Relaxed point defects in BiNbCe2Ba4O12 (R-3)

Each is one defect in a periodic cell, named by the atoms that it adds and removes. Nearby atoms may have rearranged, and its site needn't be the most stable one. Unless it was free, the lattice is the bulk crystal's, which may come from another functional.

O in place of one Nb atom (Ba12Bi3Ce6Nb2O37, charge -2, atomic moments summing to 0.9 μB), loosely relaxed in r2SCAN:
60
Lattice="-3.0893 -1.7836 -9.994 -9.2678 -5.3508 0 -9.2678 5.3508 0" pbc="T T T"
Bi -12.324 -7.101 -9.961
Bi -15.459 -1.725 -9.974
O -11.138 -1.087 -8.977
O -4.722 -1.175 -8.792
Ba -9.244 1.834 -8.758
O -11.998 1.908 -8.761
O -11.108 -5.969 -8.691
O -15.012 -3.452 -8.655
Ba -12.295 -3.526 -8.721
O -14.129 -0.496 -8.681
O -7.849 -0.419 -8.71
O -17.151 -1.161 -8.646
O -9.157 -3.489 -8.473
Ba -6.153 -3.476 -8.529
Ce -12.219 0.004 -7.497
Ce -18.597 -0.048 -7.437
Ce -6.154 0.13 -7.445
O -16.74 0.967 -6.463
O -6.393 -1.515 -6.286
O -9.792 3.246 -6.34
O -13.533 -4.627 -6.177
O -12.425 -1.99 -6.231
Ba -15.209 -1.577 -6.234
O -10.359 0.542 -6.217
O -13.424 0.986 -6.19
Ba -9.073 -1.928 -6.141
Ba -3.308 -1.848 -6.111
O -7.58 1.394 -6.075
O -10.712 -4.274 -5.955
O -17.202 -0.159 -5.67
Nb -9.261 1.842 -5.063
Nb -12.332 -3.558 -4.962
O -13.995 -3 -3.973
O -10.885 2.425 -3.934
Ba -6.232 -0.028 -3.836
Ba -12.336 0.087 -3.828
O -9.063 0.178 -3.821
O -8.113 2.895 -3.792
O -8.151 -2.903 -3.742
O -11.19 -2.422 -3.735
O -14.974 -0.163 -3.661
O -2.82 0.251 -3.657
Ba -9.357 -5.282 -3.573
O -4.667 -2.143 -3.645
Ce -15.436 -1.796 -2.569
Ce -9.31 -1.737 -2.526
Ce -3.025 -1.743 -2.472
Ba -6.167 -3.549 -1.864
O -7.464 -1.216 -1.47
O -12.657 1.652 -1.458
O -6.468 1.764 -1.469
Ba -9.205 1.765 -1.323
Ba -12.374 -3.559 -1.187
O -9.618 -3.622 -1.175
O -16.879 -0.512 -1.214
O -10.46 4.192 -1.227
O -13.75 -1.275 -1.118
O -10.584 -0.606 -1.142
O -4.152 -0.697 -0.963
Bi -6.129 -0.032 -0.004

O in place of one Nb atom (Ba12Bi3Ce6Nb2O37, charge -4, atomic moments summing to 0.9 μB), loosely relaxed in r2SCAN:
60
Lattice="-3.0893 -1.7836 -9.994 -9.2678 -5.3508 0 -9.2678 5.3508 0" pbc="T T T"
O -11.805 1.723 -8.917
O -11.145 -1.305 -8.788
O -7.893 -0.526 -8.763
O -15.069 -3.516 -8.708
Ba -9.169 1.78 -8.664
O -11.082 -5.921 -8.628
Ba -12.461 -3.578 -8.647
O -4.705 -1.208 -8.597
O -14.104 -0.453 -8.579
O -17.13 -1.251 -8.382
O -8.727 -3.515 -8.254
Ba -6.078 -3.464 -8.175
Ce -12.245 0.013 -7.479
Ce -6.208 0.104 -7.454
Ce -9.362 -5.396 -7.443
Ba -9.195 -1.88 -6.174
Ba -15.355 -1.647 -6.184
Ba -3.194 -1.644 -6.159
O -6.583 -1.431 -6.173
O -10.354 0.612 -6.213
O -13.271 1.271 -6.236
O -7.671 1.416 -6.187
O -13.685 -4.495 -6.122
O -10.86 -4.154 -6.098
O -12.582 -1.883 -6.063
O -9.749 3.407 -6.135
O -17.161 0.32 -5.83
O -15.849 0.954 -5.804
Nb -9.254 1.813 -5.013
Nb -12.376 -3.529 -4.891
O -8.491 -2.973 -3.906
O -4.572 -1.954 -3.934
Ba -12.224 0.106 -3.902
O -11.921 -5.156 -3.795
O -14.718 -0.551 -3.798
Ba -6.269 0.024 -3.814
O -9.075 0.172 -3.832
O -10.779 2.436 -3.833
O -7.954 2.807 -3.839
O -13.952 -3.256 -3.685
O -11.303 -2.368 -3.669
Ba -18.629 -0.119 -3.696
Ba -15.481 1.732 -2.983
Ce -9.356 -1.759 -2.473
Ce -3.084 -1.742 -2.488
Ce -15.412 -1.908 -2.442
O -12.924 1.651 -1.753
O -7.369 -1.361 -1.674
O -16.877 -0.406 -1.541
O -4.326 -0.489 -1.253
O -6.627 1.674 -1.26
Ba -12.388 -3.563 -1.165
Ba -9.261 1.788 -1.207
O -10.587 4.138 -1.24
O -9.756 -3.496 -1.114
O -10.534 -0.519 -1.133
O -13.857 -1.406 -0.987
Bi -6.146 -0.172 -0.011
Bi -18.475 0.025 -0.021
Bi -12.469 0.122 0

O in place of one Bi atom (Ba12Bi2Ce6Nb3O37, charge +1), loosely relaxed in r2SCAN:
60
Lattice="-3.0893 -1.7836 -9.994 -9.2678 -5.3508 0 -9.2678 5.3508 0" pbc="T T T"
Bi -15.488 -1.769 -9.98
Bi -9.283 -1.77 -9.97
Ba -12.404 -3.798 -8.844
O -15.271 -3.473 -8.751
Ba -5.971 -3.429 -8.829
O -17.116 -1.126 -8.784
O -10.952 -1.111 -8.846
O -14.169 -0.687 -8.711
O -8.034 -0.622 -8.681
O -9.043 -3.422 -8.65
O -4.955 -0.924 -8.619
Ba -9.407 1.875 -8.596
O -10.785 -5.929 -8.508
O -12.301 1.652 -8.478
Ce -9.236 -5.294 -7.404
Ce -12.376 -0.042 -7.431
Ce -6.256 0.046 -7.412
Ba -3.142 -1.756 -6.583
O -13.651 -4.533 -6.222
O -12.583 -1.871 -6.155
Ba -15.448 -1.762 -6.233
Ba -9.262 -1.766 -6.212
O -10.512 0.731 -6.171
O -16.736 0.765 -6.182
O -18.714 -1.928 -6.141
O -6.384 -1.897 -6.126
O -7.666 1.177 -6.072
O -10.779 -4.168 -6.04
O -13.865 1.183 -6.049
Nb -12.367 -3.57 -4.992
Nb -6.193 -3.576 -4.972
Nb -9.325 1.826 -4.945
O -14.009 -2.849 -3.957
O -7.809 -2.938 -3.885
O -15.211 0.1 -3.884
O -10.88 2.365 -3.86
O -11.129 -2.484 -3.807
O -9.038 0.124 -3.823
O -3.032 0.205 -3.771
O -4.996 -2.527 -3.692
Ba -12.413 -0.022 -3.737
Ba -6.206 0.034 -3.743
O -8.002 2.81 -3.746
Ba -9.385 -5.288 -3.558
Ce -3.177 -1.799 -2.56
Ce -15.428 -1.817 -2.532
Ce -9.302 -1.726 -2.537
O -16.856 -0.268 -1.669
O -10.893 4.182 -1.458
O -9.581 -3.314 -1.363
O -6.245 1.574 -1.397
O -13.714 -1.089 -1.275
O -12.647 1.697 -1.253
Ba -12.234 -3.677 -1.158
O -7.526 -1.086 -1.222
O -10.767 -0.567 -1.211
Ba -9.35 1.921 -1.179
Ba -6.226 -3.491 -1.132
O -4.528 -0.739 -1.061
O -7.61 3.898 -0.851

O in place of one Bi atom (Ba12Bi2Ce6Nb3O37, charge +3), loosely relaxed in r2SCAN:
60
Lattice="-3.0893 -1.7836 -9.994 -9.2678 -5.3508 0 -9.2678 5.3508 0" pbc="T T T"
Bi -9.269 -1.759 -9.99
O -13.044 3.133 -9.337
Ba -12.289 -3.786 -8.786
O -15.091 -3.58 -8.816
O -10.867 -0.945 -8.799
O -14.047 -0.683 -8.784
O -7.802 -0.717 -8.8
Ba -9.465 1.938 -8.776
Ba -6.177 -3.558 -8.733
O -9.058 -3.419 -8.689
O -16.982 -1.19 -8.699
O -10.633 -5.992 -8.611
O -4.517 -1.262 -8.493
O -12.408 2.084 -8.546
Ce -18.476 0.025 -7.393
Ce -12.404 -0.031 -7.409
Ce -6.214 0.013 -7.421
Ba -9.283 -1.722 -6.259
O -16.677 0.819 -6.271
O -10.625 0.786 -6.273
O -13.758 -4.531 -6.191
O -10.867 -4.176 -6.189
O -18.685 -1.944 -6.157
O -6.4 -1.851 -6.191
Ba -15.431 -1.821 -6.25
O -12.566 -1.837 -6.192
Ba -3.06 -1.762 -6.188
O -7.693 1.079 -6.222
O -13.86 1.075 -6.146
Nb -12.325 -3.594 -4.988
Nb -6.215 -3.579 -4.963
Nb -9.307 1.811 -4.989
O -9.057 0.045 -3.955
O -13.94 -2.869 -3.905
O -7.714 -2.918 -3.871
O -4.834 -2.516 -3.947
O -15.259 0.148 -3.856
O -2.96 0.152 -3.861
O -10.853 2.318 -3.905
O -11.086 -2.533 -3.848
Ba -6.195 0.016 -3.756
O -7.957 2.693 -3.83
Ba -12.398 -0.039 -3.745
Ba -18.531 -0.003 -3.349
Ce -15.393 -1.822 -2.539
Ce -9.283 -1.709 -2.544
Ce -12.466 3.488 -2.534
O -10.843 4.115 -1.583
O -9.513 -3.35 -1.392
O -16.734 -0.87 -1.369
O -10.741 -0.512 -1.306
O -6.377 1.677 -1.287
Ba -12.26 -3.65 -1.249
O -13.656 -1.147 -1.24
O -7.564 -1.051 -1.197
O -4.59 -0.671 -1.216
O -12.741 1.67 -1.226
Ba -9.259 1.933 -1.235
Ba -6.411 -3.692 -1.106
Bi -12.339 -0.026 -0.004

O in place of one Bi atom (Ba12Bi2Ce6Nb3O37, charge -1), loosely relaxed in r2SCAN:
60
Lattice="-3.0893 -1.7836 -9.994 -9.2678 -5.3508 0 -9.2678 5.3508 0" pbc="T T T"
O -13.993 -5.682 -9.132
O -17.263 -1.022 -8.858
Ba -15.456 1.692 -8.857
Ba -12.344 -3.646 -8.8
O -10.886 -1.183 -8.837
O -7.944 -0.609 -8.783
Ba -9.347 1.876 -8.809
O -14.03 -0.545 -8.694
O -8.972 -3.406 -8.646
O -10.845 -5.834 -8.511
O -11.947 1.606 -8.534
O -15.313 -3.403 -8.388
O -4.799 -1.558 -8.374
Ce -6.193 0.017 -7.452
Ce -18.489 0.013 -7.41
Ce -12.325 -0.041 -7.434
Ba -12.256 3.51 -6.466
O -18.657 -2.055 -6.28
O -12.592 -2.022 -6.268
Ba -15.442 -1.813 -6.259
Ba -9.219 -1.791 -6.255
O -16.601 0.674 -6.279
O -13.566 -4.728 -6.194
O -6.489 -1.975 -6.215
O -10.476 0.605 -6.135
O -10.689 -4.176 -6.004
O -7.615 1.047 -6
O -13.782 1.122 -6.032
Nb -12.322 -3.609 -5.03
Nb -15.446 1.783 -5.022
Nb -9.275 1.77 -4.991
O -14.017 -2.979 -4.024
O -7.794 -2.97 -3.986
O -10.888 2.373 -3.992
O -4.942 -2.426 -3.923
O -11.175 -2.441 -3.823
Ba -6.199 -0.014 -3.765
O -8.99 0.142 -3.794
O -15.247 0.166 -3.791
O -2.889 0.193 -3.764
O -8.023 2.832 -3.819
Ba -12.403 0 -3.741
Ba -18.526 -0.035 -3.405
Ce -15.396 -1.854 -2.59
Ce -9.237 -1.738 -2.56
Ce -12.431 3.509 -2.604
O -9.373 -3.492 -1.568
O -12.794 1.712 -1.502
O -10.833 4.078 -1.473
Ba -12.198 -3.686 -1.386
O -13.638 -1.37 -1.436
O -6.434 1.592 -1.356
O -7.392 -1.211 -1.257
O -16.684 -0.909 -1.314
O -10.447 -0.626 -1.177
O -4.486 -0.636 -1.161
Ba -15.702 1.587 -1.111
Ba -9.229 2.019 -1.097
Bi -12.344 -0.024 -0.03
Bi -6.149 -0.02 -0.015

O in place of one Bi atom (Ba12Bi2Ce6Nb3O37, charge -3), loosely relaxed in r2SCAN:
60
Lattice="-3.0893 -1.7836 -9.994 -9.2678 -5.3508 0 -9.2678 5.3508 0" pbc="T T T"
O -13.974 -5.618 -9.147
O -17.298 -1.064 -8.883
Ba -12.334 -3.612 -8.754
O -11.077 -1.155 -8.789
Ba -15.499 1.726 -8.842
Ba -9.369 1.864 -8.791
O -14.115 -0.477 -8.67
O -7.87 -0.428 -8.662
O -10.881 -5.806 -8.505
O -8.931 -3.483 -8.461
O -4.8 -1.532 -8.455
O -11.961 1.652 -8.485
O -15.221 -3.338 -8.307
Ce -18.491 -0.008 -7.386
Ce -12.348 -0.047 -7.42
Ce -6.17 0.035 -7.445
Ba -12.263 3.5 -6.502
O -18.692 -2.116 -6.352
O -12.61 -2.062 -6.283
O -6.468 -2.064 -6.311
Ba -9.207 -1.803 -6.317
O -13.517 -4.769 -6.182
Ba -15.434 -1.819 -6.225
O -16.592 0.579 -6.198
O -10.444 0.55 -6.128
O -13.778 1.09 -5.966
O -10.66 -4.176 -5.945
O -7.589 1.024 -5.926
Nb -12.325 -3.605 -5.015
Nb -6.19 -3.56 -5.015
Nb -9.274 1.756 -4.989
O -14.032 -2.98 -4.059
O -7.85 -2.912 -4.094
O -10.938 2.385 -4.09
O -4.975 -2.391 -3.943
O -8.055 2.935 -3.903
O -11.213 -2.4 -3.814
Ba -12.416 0.019 -3.718
Ba -6.21 -0.008 -3.727
O -15.254 0.234 -3.7
O -9.018 0.245 -3.684
O -2.864 0.214 -3.747
Ba -18.534 -0.022 -3.485
Ce -15.412 -1.843 -2.593
Ce -9.24 -1.746 -2.559
Ce -12.403 3.509 -2.619
O -9.375 -3.556 -1.639
O -6.515 1.623 -1.577
O -10.72 4.034 -1.57
O -12.743 1.67 -1.535
Ba -12.182 -3.696 -1.384
O -13.617 -1.404 -1.44
O -7.392 -1.344 -1.428
O -16.68 -0.934 -1.25
O -4.298 -0.661 -1.203
O -10.406 -0.678 -1.085
Ba -15.741 1.552 -1.091
Ba -9.208 2.006 -1.074
Bi -12.338 -0.027 -0.003
Bi -6.15 -0.022 -0.038

O in place of one Bi atom (Ba12Bi2Ce6Nb3O37, charge -5), loosely relaxed in r2SCAN:
60
Lattice="-3.0893 -1.7836 -9.994 -9.2678 -5.3508 0 -9.2678 5.3508 0" pbc="T T T"
Bi -9.299 -1.733 -9.82
Ba -9.297 2.047 -8.997
Ba -15.392 1.583 -8.917
Ba -12.465 -3.691 -8.813
O -11.695 1.187 -8.777
O -10.616 -5.518 -8.71
O -13.984 -0.733 -8.696
O -15.181 -3.647 -8.619
O -5.517 -1.279 -8.639
O -17.079 -1.009 -8.637
O -8.674 -3.433 -8.484
O -11.035 -1.583 -8.42
O -8.249 -0.278 -8.356
Ba -12.403 3.513 -7.646
Ce -12.317 -0.13 -7.37
Ce -9.199 -5.269 -7.301
Ce -6.343 0.025 -7.288
Ba -15.426 -1.743 -6.373
O -13.934 1.39 -6.352
O -9.58 3.245 -6.369
O -13.477 -4.767 -6.279
O -10.827 -4.045 -6.202
Ba -9.337 -1.792 -6.199
O -16.646 0.726 -6.178
O -12.774 -1.895 -6.058
O -10.549 0.617 -6.003
O -6.676 -1.821 -5.896
O -7.527 1.369 -5.907
Nb -12.338 -3.666 -5.002
Nb -15.444 1.783 -4.999
Nb -9.287 1.884 -4.996
O -14.108 -3.17 -4.092
O -14.946 0.037 -4.111
O -11.081 -2.391 -3.994
O -8.861 0.11 -3.929
O -4.958 -2.515 -3.835
Ba -12.289 0.022 -3.799
O -10.786 2.268 -3.777
O -7.681 -3.173 -3.652
O -8.142 2.99 -3.729
O -12.047 -5.026 -3.626
Ba -6.207 -0.055 -3.626
Ce -15.277 -1.814 -2.72
Ce -12.423 3.495 -2.686
Ce -9.32 -1.66 -2.621
Ba -9.21 -5.291 -2.34
O -13.369 -1.503 -1.662
O -10.593 -0.203 -1.567
O -12.941 1.662 -1.503
O -4.567 -0.776 -1.373
O -16.083 -0.497 -1.375
O -6.454 1.864 -1.377
O -7.657 -1.068 -1.289
O -11.01 3.772 -1.268
O -9.958 -2.983 -1.225
Ba -9.173 1.913 -1.196
Ba -6.23 -3.365 -1.058
Ba -12.358 -3.831 -1.011
Bi -12.339 -0.054 -0.173
O -18.485 0.004 0.001

O in place of one Bi atom (Ba12Bi2Ce6Nb3O37, charge -2, atomic moments summing to 0.9 μB), loosely relaxed in r2SCAN:
60
Lattice="-3.0893 -1.7836 -9.994 -9.2678 -5.3508 0 -9.2678 5.3508 0" pbc="T T T"
O -13.993 -5.72 -9.134
O -17.266 -1.061 -8.854
Ba -15.478 1.701 -8.882
Ba -12.344 -3.66 -8.808
O -10.992 -1.201 -8.79
Ba -9.359 1.88 -8.818
O -14.075 -0.507 -8.685
O -7.909 -0.52 -8.71
O -8.948 -3.466 -8.573
O -10.853 -5.835 -8.508
O -11.936 1.615 -8.531
O -15.21 -3.383 -8.377
O -4.811 -1.578 -8.347
Ce -18.486 0.003 -7.399
Ce -12.338 -0.041 -7.434
Ce -6.184 0.029 -7.445
Ba -12.244 3.5 -6.471
O -18.684 -2.073 -6.304
O -12.617 -2.026 -6.257
Ba -15.431 -1.814 -6.258
Ba -9.227 -1.793 -6.28
O -16.573 0.642 -6.268
O -13.536 -4.753 -6.187
O -6.512 -1.979 -6.202
O -10.463 0.592 -6.145
O -10.678 -4.164 -5.992
O -13.77 1.14 -6.017
O -7.585 1.093 -5.985
Nb -12.324 -3.608 -5.029
Nb -6.184 -3.565 -5.025
Nb -9.268 1.764 -4.996
O -14.022 -2.998 -4.026
O -7.819 -3.008 -3.999
O -10.896 2.355 -4.005
O -4.961 -2.419 -3.916
O -11.191 -2.42 -3.824
O -15.215 0.176 -3.778
O -8.964 0.151 -3.808
O -2.854 0.199 -3.76
O -8.05 2.875 -3.838
Ba -12.404 0.01 -3.732
Ba -6.192 -0.014 -3.743
Ba -18.533 -0.029 -3.394
Ce -15.404 -1.841 -2.597
Ce -9.243 -1.743 -2.571
Ce -12.42 3.507 -2.61
O -9.425 -3.493 -1.564
O -12.808 1.706 -1.494
O -10.8 4.05 -1.483
Ba -12.211 -3.69 -1.385
O -13.631 -1.379 -1.434
O -6.485 1.641 -1.442
O -7.409 -1.273 -1.347
O -16.688 -0.875 -1.315
O -10.431 -0.588 -1.186
O -4.414 -0.639 -1.217
Ba -15.691 1.592 -1.111
Ba -9.223 2.011 -1.079
Bi -12.336 -0.023 -0.024
Bi -6.161 -0.017 -0.022

O in place of one Bi atom (Ba12Bi2Ce6Nb3O37, charge -4, atomic moments summing to 0.9 μB), loosely relaxed in r2SCAN:
60
Lattice="-3.0893 -1.7836 -9.994 -9.2678 -5.3508 0 -9.2678 5.3508 0" pbc="T T T"
Bi -9.275 -1.639 -9.9
O -11.804 3.157 -9.801
Ba -9.577 2.049 -8.995
Ba -15.299 1.594 -8.914
O -15.124 -3.729 -8.758
Ba -12.449 -3.618 -8.816
O -12.272 1.263 -8.794
O -10.711 -5.574 -8.723
O -8.68 -3.488 -8.642
O -5.316 -1.275 -8.632
O -14.135 -0.901 -8.62
O -11.034 -1.405 -8.521
O -17.17 -1.12 -8.5
O -8.193 -0.311 -8.389
Ce -12.44 -0.157 -7.366
Ce -6.316 0.025 -7.353
Ce -9.246 -5.211 -7.343
Ba -12.412 3.534 -7.267
O -13.502 -4.754 -6.311
O -10.874 -3.913 -6.332
Ba -15.52 -1.737 -6.319
O -13.963 1.378 -6.324
O -18.939 -1.982 -6.232
Ba -9.338 -1.712 -6.249
O -10.629 0.739 -6.103
O -16.731 0.779 -6.143
O -12.803 -1.833 -5.981
O -6.64 -1.803 -5.91
O -7.621 1.323 -5.946
Nb -12.324 -3.668 -5.015
Nb -15.456 1.764 -4.988
Nb -9.317 1.901 -5.009
O -14.994 -0.012 -4.154
O -14.078 -3.276 -4.059
O -11.071 -2.431 -3.96
O -9.008 0.045 -3.971
O -11.884 -5.111 -3.802
O -4.905 -2.574 -3.833
Ba -12.28 0.023 -3.758
Ba -6.28 -0.109 -3.695
O -10.768 2.237 -3.692
O -8.086 2.921 -3.744
O -7.666 -3.133 -3.631
Ce -15.207 -1.855 -2.68
Ce -3.115 -1.795 -2.697
Ce -9.32 -1.706 -2.588
Ba -18.277 -0.026 -2.501
O -13.291 -1.588 -1.789
O -4.562 -0.622 -1.551
O -7.659 -0.97 -1.358
O -15.868 -0.364 -1.418
O -10.617 -0.403 -1.369
O -12.764 1.839 -1.325
O -10.955 4.084 -1.31
O -9.675 -3.225 -1.215
Ba -9.314 1.851 -1.225
O -6.638 2.048 -1.179
Ba -6.16 -3.243 -1.064
Ba -12.197 -3.845 -1.05
Bi -12.458 -0.123 -0.092

Ba in place of one O atom (Ba13Bi3Ce6Nb3O35, charge +4), loosely relaxed in r2SCAN:
60
Lattice="-3.0893 -1.7836 -9.994 -9.2678 -5.3508 0 -9.2678 5.3508 0" pbc="T T T"
Bi -9.14 -1.729 -9.99
Ba -10.847 -4.352 -9.516
O -18.525 -0.918 -9.036
O -4.785 -0.864 -8.772
O -12.082 1.678 -8.768
O -7.919 -0.589 -8.669
Ba -9.251 1.794 -8.698
Ba -15.294 1.856 -8.727
O -11.1 -1.38 -8.639
O -14.053 -0.636 -8.58
O -15.719 -3.406 -8.389
O -8.685 -3.563 -8.282
Ba -13.212 -3.102 -8.244
Ce -12.321 0.018 -7.41
Ce -6.262 -0.047 -7.393
Ce -18.29 0.018 -7.168
O -11.002 -4.325 -6.403
O -6.35 -2.055 -6.328
Ba -9.311 -1.771 -6.308
O -16.345 0.493 -6.335
O -18.475 -1.974 -6.208
Ba -3.084 -1.74 -6.17
O -10.512 0.771 -6.192
O -13.796 -4.577 -6.057
O -13.651 1.25 -6.095
O -12.645 -1.886 -6.001
Ba -15.47 -1.964 -5.94
O -7.72 0.845 -5.887
Nb -15.364 1.749 -5.101
Nb -12.343 -3.618 -4.961
Nb -9.266 1.725 -4.941
O -7.742 -3.061 -4.107
O -10.812 2.587 -3.994
O -10.957 -2.598 -3.941
O -4.841 -2.501 -3.905
O -15.128 0.068 -3.913
O -2.72 0.095 -3.878
Ba -12.296 -0.018 -3.793
O -7.896 2.729 -3.821
O -13.846 -3.085 -3.748
Ba -6.18 -0.047 -3.706
Ba -18.461 -0.097 -3.603
O -9.299 0.194 -3.649
Ce -9.289 -1.825 -2.626
Ce -3.017 -1.733 -2.564
Ce -15.415 -1.887 -2.519
Ba -15.161 1.533 -1.788
O -7.448 -1.352 -1.689
O -12.422 1.739 -1.554
O -9.419 -3.613 -1.489
O -16.856 -0.694 -1.458
O -13.734 -1.122 -1.435
O -4.281 -0.59 -1.268
Ba -12.249 -3.502 -1.223
Ba -9.301 1.681 -1.155
O -6.483 1.786 -1.197
O -10.535 4.232 -1.242
O -10.77 -0.845 -0.985
Bi -12.501 0.081 -0.027
Bi -9.196 5.265 -0.007

Ba in place of one Ce atom (Ba13Bi3Ce5Nb3O36, charge -2), relaxed in r2SCAN:
60
Lattice="-3.0893 -1.7836 -9.994 -9.2678 -5.3508 0 -9.2678 5.3508 0" pbc="T T T"
Bi -15.463 -1.758 -9.966
Ba -6.207 -3.513 -8.989
O -8.891 -3.745 -8.773
Ba -12.291 -3.555 -8.709
O -11.202 -1.121 -8.683
Ba -9.325 1.719 -8.746
O -17.256 -1.384 -8.551
O -4.857 -1.185 -8.649
O -7.886 -0.527 -8.608
O -14.16 -0.415 -8.575
O -12.026 1.829 -8.562
O -10.971 -5.91 -8.466
O -14.896 -3.656 -8.533
Ce -18.495 -0.024 -7.392
Ce -12.419 0.024 -7.386
Ce -6.161 0.01 -7.394
Ba -3.086 -1.773 -6.489
O -12.762 -1.915 -6.257
Ba -15.443 -1.795 -6.279
Ba -9.256 -1.755 -6.308
O -10.455 0.726 -6.254
O -10.788 -4.015 -6.233
O -6.474 -1.988 -6.214
O -16.687 0.608 -6.21
O -7.623 1.303 -6.221
O -13.574 -4.773 -5.976
O -18.961 -1.863 -5.915
O -13.745 1.297 -5.888
Nb -12.289 -3.511 -5.003
Nb -6.243 -3.547 -4.998
Nb -9.247 1.72 -4.997
O -8.03 -3.11 -4.087
O -11.07 -2.167 -4.067
O -8.713 -0.051 -4.1
O -13.903 -2.894 -3.888
O -15.283 0.086 -3.867
O -7.902 2.777 -3.863
O -11.782 -4.806 -3.688
Ba -18.432 -0.06 -3.678
Ba -6.151 0.091 -3.662
O -10.605 1.881 -3.658
O -5.408 -2.493 -3.636
Ba -12.475 -0.035 -3.631
Ba -12.356 3.551 -2.836
Ce -9.268 -1.759 -2.676
Ce -15.435 -1.794 -2.57
O -9.631 -3.544 -1.503
O -7.525 -1.196 -1.493
O -13.73 -1.241 -1.355
O -10.6 -0.557 -1.444
O -16.747 -0.626 -1.32
O -6.544 1.82 -1.333
Ba -6.21 -3.553 -1.22
Ba -12.32 -3.539 -1.228
O -4.429 -0.382 -1.246
O -12.901 1.748 -1.161
Ba -9.267 1.762 -1.198
O -10.529 4.04 -1.203
Bi -9.284 -5.352 -0.048
Bi -6.156 -0.007 -0.027

Ba in place of one Bi atom (Ba13Bi2Ce6Nb3O36, charge -1), relaxed in r2SCAN:
60
Lattice="-3.0893 -1.7836 -9.994 -9.2678 -5.3508 0 -9.2678 5.3508 0" pbc="T T T"
Bi -9.274 -1.788 -9.969
O -15.108 -3.648 -8.669
Ba -12.413 -3.489 -8.716
O -17.279 -1.171 -8.713
Ba -15.513 1.733 -8.696
Ba -9.18 1.752 -8.696
O -8.899 -3.562 -8.588
O -11.049 -1.247 -8.622
O -14.053 -0.513 -8.629
O -5.025 -1.344 -8.461
O -7.954 -0.578 -8.542
O -11.058 -5.689 -8.394
O -11.766 1.681 -8.446
Ce -9.276 -5.334 -7.4
Ce -12.339 -0.001 -7.388
Ce -6.194 -0.02 -7.382
Ba -15.458 -1.775 -6.311
Ba -9.258 -1.803 -6.285
Ba -3.071 -1.766 -6.293
O -13.576 -4.671 -6.172
O -18.824 -1.955 -6.175
O -12.743 -1.966 -6.194
O -16.671 0.703 -6.194
O -13.859 1.334 -6.178
O -10.465 0.568 -6.084
O -7.664 1.275 -6.134
O -10.697 -4.09 -6.004
O -6.564 -1.869 -6.016
Nb -12.35 -3.56 -4.999
Nb -15.445 1.783 -5
Nb -9.274 1.777 -4.998
O -15.054 0.085 -3.989
O -10.922 2.314 -3.989
O -13.961 -3.067 -3.859
O -11.164 -2.35 -3.908
O -7.763 -3.112 -3.825
O -4.952 -2.486 -3.806
O -8.887 0.184 -3.798
O -2.796 0.171 -3.824
O -8.046 2.886 -3.827
Ba -18.552 -0.016 -3.702
Ba -12.364 0.024 -3.712
Ba -6.169 -0.012 -3.687
Ce -15.43 -1.765 -2.617
Ce -9.287 -1.784 -2.607
Ce -12.348 3.554 -2.598
O -9.857 -3.468 -1.552
O -16.605 -0.425 -1.562
O -10.577 3.908 -1.586
O -13.673 -1.207 -1.451
O -7.573 -1.269 -1.368
O -10.576 -0.543 -1.367
O -12.726 1.777 -1.414
Ba -12.441 -3.539 -1.298
Ba -6.109 -3.51 -1.305
O -4.357 -0.61 -1.294
Ba -9.219 1.707 -1.28
O -6.527 1.876 -1.315
Ba -18.528 0.001 -0.002
Bi -12.355 0.005 -0.027

Ce in place of one Ba atom (Ba11Bi3Ce7Nb3O36, charge +2), loosely relaxed in r2SCAN:
60
Lattice="-3.0893 -1.7836 -9.994 -9.2678 -5.3508 0 -9.2678 5.3508 0" pbc="T T T"
Bi -15.456 -1.725 -9.992
Bi -12.397 3.536 -9.985
O -10.866 -5.783 -8.719
O -15.049 -3.719 -8.727
Ba -12.365 -3.573 -8.732
O -17.28 -1.249 -8.691
O -11.171 -1.168 -8.747
O -11.914 1.742 -8.653
Ba -9.253 1.762 -8.729
O -8.334 -3.633 -8.594
O -5.107 -1.674 -8.557
O -7.915 -0.525 -8.632
O -14.338 -0.077 -8.568
Ce -15.442 1.782 -8.057
Ce -18.484 -0.009 -7.419
Ce -12.369 0.034 -7.445
Ce -6.206 -0.026 -7.447
O -6.592 -2.038 -6.272
O -16.55 0.656 -6.278
O -13.906 1.369 -6.26
O -13.63 -4.668 -6.209
O -10.764 -4.077 -6.222
O -12.704 -1.925 -6.232
Ba -15.462 -1.846 -6.248
Ba -9.306 -1.734 -6.246
Ba -12.296 3.584 -6.239
O -18.761 -1.883 -6.101
O -10.56 0.729 -6.139
O -7.695 1.183 -6.133
Nb -12.346 -3.567 -5.03
Nb -9.271 1.776 -4.984
Nb -6.174 -3.561 -4.855
O -13.93 -2.971 -3.884
O -7.803 -3.047 -3.942
O -11.082 -2.477 -3.91
O -4.91 -2.419 -3.939
O -15.118 0.131 -3.885
O -8.993 0.128 -3.856
O -2.786 0.121 -3.938
O -10.855 2.393 -3.889
O -7.941 2.823 -3.819
Ba -18.572 -0.059 -3.681
Ba -12.297 -0.002 -3.698
Ba -6.18 0.057 -3.683
Ce -15.44 -1.797 -2.525
Ce -9.277 -1.791 -2.534
Ce -3.082 -1.771 -2.496
O -4.469 -0.501 -1.475
O -12.767 1.725 -1.497
O -10.555 4.15 -1.461
O -9.675 -3.539 -1.362
O -7.531 -1.261 -1.404
O -10.597 -0.561 -1.363
Ba -12.39 -3.525 -1.288
O -13.748 -1.142 -1.335
O -16.825 -0.626 -1.321
Ba -9.218 1.798 -1.282
O -6.452 1.779 -1.301
Ba -15.45 1.739 -1.138
Bi -6.12 -0.035 0.001
